Cu4Si2S4TeSe (Cm)

This crystal was built from Cu2SiS2Se (Imm2; itself a constructed crystal) by replacing 50% of the Se by Te in an ordered pattern.

Our DFT code relaxed the cell in HSE06, with our DFT code's soft PAW datasets, plane waves to 420 eV, Gaussian smearing of 0.02 eV, and energies, forces and stresses corrected to twice the k-points along each axis by r2SCAN's change. That geometry also served for G0W0@r2SCAN (VASP). A copy was also relaxed with r2SCAN (our DFT code).

Computing times, on virtual CPUs of a shared AMD EPYC server
Method | k-points | One run
HSE06 (our DFT code) | 3×3×3 | 67 s on 2 CPUs
r2SCAN (our DFT code) | 5×5×5 | 2.6 min on 1 CPU
SCAN (VASP) | 5×5×5 | not given
M11-L (VASP) | 5×5×5 | not given
DD-RSH-CAM (VASP) | 3×3×3 | not given
G0W0@r2SCAN (VASP) | 3×3×3 | not given
evGW0@r2SCAN (VASP) | 2×2×2 | not given
One run is the wall time to compute the 12-atom cell from scratch, at fixed geometry with those k-points, plus any analysis of its bands, orbitals and charges, which differs between methods. One run of DD-RSH-CAM (VASP) leaves out the run for its permittivity. Semilocal runs correct the energies, forces and stresses of HSE06 (our DFT code) for a coarse k-mesh, and a single run's time leaves them out.

The G0W0@r2SCAN gap is rough, as its basis and k-mesh aren't fully converged. Spin-orbit coupling is left out of the properties listed below, though the crystal holds Te. The formation energy's elemental references include the S8 molecule. The HSE06 k-mesh is coarse, which can put its gap about 0.05 eV off.

data_Cu4Si2S4TeSe
_symmetry_space_group_name_H-M 'Cm'
_symmetry_Int_Tables_number 8
_cell_length_a 6.726
_cell_length_b 11.209
_cell_length_c 6.724
_cell_angle_alpha 90
_cell_angle_beta 110.69
_cell_angle_gamma 90
loop_
_atom_site_label
_atom_site_fract_x
_atom_site_fract_y
_atom_site_fract_z
Si1 0.9577 0 0.0272
Si2 0.4728 0 0.542
S1 0.3679 0.339 0.1321
S2 0.369 0.1627 0.6309
Cu1 0.002 0.1746 0.4992
Cu2 0.0046 0.3161 0.9945
Te1 0.362 0 0.1376
Se1 0.8488 0 0.6511

At 0 K, HSE06 finds no imaginary vibration at the zone centre.

Property | Method and value
Band gap (eV) | HSE06 gives 1.49, G0W0@r2SCAN gives 1.09, r2SCAN gives 0.72
Formation energy (eV/atom) | HSE06 gives −0.490, r2SCAN gives −0.451
Volume per atom (Å³) | HSE06 gives 19.76, r2SCAN gives 19.34
Harmonic-mean electron mass (m_e) | r2SCAN gives 0.309

In HSE06 the gap is indirect. The self-consistent evGW0@r2SCAN in the program VASP gives a band gap of 1.10 eV.